Relaxed structures from a DFT study of H2S adsorbed on amorphous HfO2 with 6.7 OH per nm²

They can include metastable forms and reference structures, such as a clean host or a free molecule. Learned potentials proposed many of the starting structures, and made any amorphous part.

A slab (H16Hf28O63S), relaxed in r2SCAN+rVV10 with the first 49 atoms held:
108
Lattice="11.0452 0 0 -0.3012 10.8186 0 0 0 30" pbc="T T F"
H 3.936 6.808 5
O 4.146 7.473 5.655
H 0.503 1.544 6.021
H 2.618 3.776 6.006
O 1.034 0.885 6.479
O 1.971 3.436 6.627
H 6.892 8.544 6.691
O 1.544 9.102 6.869
O 9.528 8.735 7.066
Hf 3.057 7.979 7.209
H 4.377 10.627 7.22
O 2.018 6.307 7.3
O 4.565 9.685 7.311
O 6.901 8.257 7.61
Hf -0.088 9.996 7.559
O 10.165 4.413 7.75
Hf 2.333 1.742 7.914
O 4.261 1.958 7.916
Hf 1.026 4.792 7.981
H 6.879 6.044 7.958
O 9.872 0.572 8.287
O 6.962 5.309 8.578
O 7.571 2.533 8.751
Hf 8.725 8.243 8.782
O 1.72 0.124 8.932
Hf 5.617 9.168 9.042
O 1.548 3.061 9.13
Hf 8.717 4.309 9.109
O 3.958 7.954 9.117
Hf 5.618 2.347 9.356
O 9.403 6.454 9.389
O 10.53 9.066 9.431
O 5.564 0.263 9.567
Hf 8.797 1.012 9.78
O 7.66 9.826 9.836
O 0.983 5.385 9.872
O 5.046 4.194 9.951
O 6.887 7.56 9.973
O 9.74 2.813 10.215
Hf 6.206 5.764 10.69
O 1.466 8.172 10.661
Hf 0.733 10.249 10.7
Hf -0.152 6.857 10.828
Hf 0.517 3.438 10.92
O 7.726 4.499 10.956
O 4.279 2.079 11.061
O 6.846 1.814 11.203
Hf 3.387 7.977 11.179
O 5.192 9.052 11.168
O 9.979 0.157 11.24
O 0.99 1.484 11.342
O 4.176 6.113 11.33
O 2.796 10.169 11.546
Hf 5.17 0.3 11.639
O 10.294 5.036 11.596
Hf 4.026 4.002 11.769
O 9.404 8.093 11.794
Hf 7.38 8.71 11.759
O 2.085 3.879 12.162
O 6.745 6.885 12.475
O 6.687 10.462 12.527
Hf 7.479 3.122 12.596
O 5.776 4.254 12.604
O 0.45 9.9 12.726
O 0.392 6.869 12.918
Hf 10.787 1.06 12.976
O 8.854 1.71 13.193
O -0.078 3.151 13.239
O 3.019 8.109 13.245
O 4.405 0.172 13.516
Hf 10.229 5.151 13.581
Hf 10.155 8.591 13.75
Hf 2.243 10.081 13.752
O 8.296 4.652 13.853
H 5.804 4.862 13.922
O 7.948 8.765 13.853
O 3.204 5.204 14.016
O 1.562 1.227 14.077
O 6.554 1.881 14.092
Hf 7.933 0.16 14.195
Hf 1.863 3.323 14.159
O 3.9 2.863 14.294
Hf 7.415 6.7 14.385
Hf 1.93 6.802 14.377
O 9.645 10.52 14.382
O 9.454 6.828 14.617
O 0.745 5.045 14.822
O 5.889 5.298 14.846
O 0.989 8.615 14.861
Hf 4.922 1.312 15.079
H 8.516 3.136 15.589
O 6.157 10.642 15.659
O 3.103 10.667 15.7
Hf 4.189 4.666 15.796
O 6.61 7.652 15.949
H 6.054 9.703 15.909
O 2.346 3.586 16.248
O 2.958 6.449 16.172
H 10.017 2.117 16.337
S 8.676 2.09 16.434
H 6.026 7.141 16.53
H 2.507 10.698 16.452
O 5.054 2.796 16.603
H 1.685 4.178 16.625
H 3.161 6.907 16.991
H 5.413 2.792 17.491
O 4.915 5.522 17.485
H 5.664 5.193 17.985

A slab (H16Hf28O63S), relaxed in r2SCAN+rVV10 with the first 49 atoms held:
108
Lattice="11.0452 0 0 -0.3012 10.8186 0 0 0 30" pbc="T T F"
H 3.936 6.808 5
O 4.146 7.473 5.655
H 0.503 1.544 6.021
H 2.618 3.776 6.006
O 1.034 0.885 6.479
O 1.971 3.436 6.627
H 6.892 8.544 6.691
O 1.544 9.102 6.869
O 9.528 8.735 7.066
Hf 3.057 7.979 7.209
H 4.377 10.627 7.22
O 2.018 6.307 7.3
O 4.565 9.685 7.311
O 6.901 8.257 7.61
Hf -0.088 9.996 7.559
O 10.165 4.413 7.75
Hf 2.333 1.742 7.914
O 4.261 1.958 7.916
Hf 1.026 4.792 7.981
H 6.879 6.044 7.958
O 9.872 0.572 8.287
O 6.962 5.309 8.578
O 7.571 2.533 8.751
Hf 8.725 8.243 8.782
O 1.72 0.124 8.932
Hf 5.617 9.168 9.042
O 1.548 3.061 9.13
Hf 8.717 4.309 9.109
O 3.958 7.954 9.117
Hf 5.618 2.347 9.356
O 9.403 6.454 9.389
O 10.53 9.066 9.431
O 5.564 0.263 9.567
Hf 8.797 1.012 9.78
O 7.66 9.826 9.836
O 0.983 5.385 9.872
O 5.046 4.194 9.951
O 6.887 7.56 9.973
O 9.74 2.813 10.215
Hf 6.206 5.764 10.69
O 1.466 8.172 10.661
Hf 0.733 10.249 10.7
Hf -0.152 6.857 10.828
Hf 0.517 3.438 10.92
O 7.726 4.499 10.956
O 4.279 2.079 11.061
O 6.846 1.814 11.203
Hf 3.387 7.977 11.179
O 5.192 9.052 11.168
O 9.979 0.157 11.24
O 0.99 1.484 11.342
O 4.175 6.113 11.329
O 2.796 10.169 11.546
Hf 5.17 0.3 11.639
O 10.294 5.036 11.596
Hf 4.026 4.002 11.768
O 9.404 8.093 11.794
Hf 7.38 8.71 11.759
O 2.085 3.878 12.163
O 6.744 6.885 12.474
O 6.687 10.462 12.527
Hf 7.479 3.122 12.596
O 5.775 4.252 12.604
O 0.45 9.9 12.726
O 0.392 6.869 12.918
Hf 10.787 1.059 12.976
O 8.854 1.709 13.194
O -0.078 3.151 13.24
O 3.018 8.109 13.245
O 4.404 0.174 13.516
Hf 10.229 5.151 13.581
Hf 10.155 8.591 13.75
Hf 2.243 10.081 13.752
O 8.295 4.653 13.852
H 5.805 4.861 13.923
O 7.948 8.765 13.853
O 3.204 5.203 14.016
O 1.561 1.227 14.078
O 6.555 1.881 14.094
Hf 7.933 0.159 14.195
Hf 1.863 3.323 14.16
O 3.899 2.863 14.297
Hf 7.414 6.701 14.385
Hf 1.93 6.802 14.377
O 9.645 10.518 14.381
O 9.454 6.828 14.617
O 0.744 5.045 14.822
O 5.889 5.298 14.845
O 0.989 8.615 14.861
Hf 4.922 1.312 15.08
H 8.524 3.12 15.597
O 6.155 10.636 15.656
O 3.102 10.668 15.7
Hf 4.189 4.665 15.796
O 6.605 7.653 15.946
H 6.053 9.697 15.904
O 2.345 3.586 16.249
O 2.957 6.447 16.173
H 10.023 2.088 16.333
S 8.682 2.072 16.438
H 6.022 7.142 16.528
H 2.504 10.701 16.451
O 5.054 2.795 16.605
H 1.684 4.177 16.627
H 3.162 6.906 16.991
H 5.409 2.791 17.495
O 4.917 5.522 17.484
H 5.666 5.189 17.981
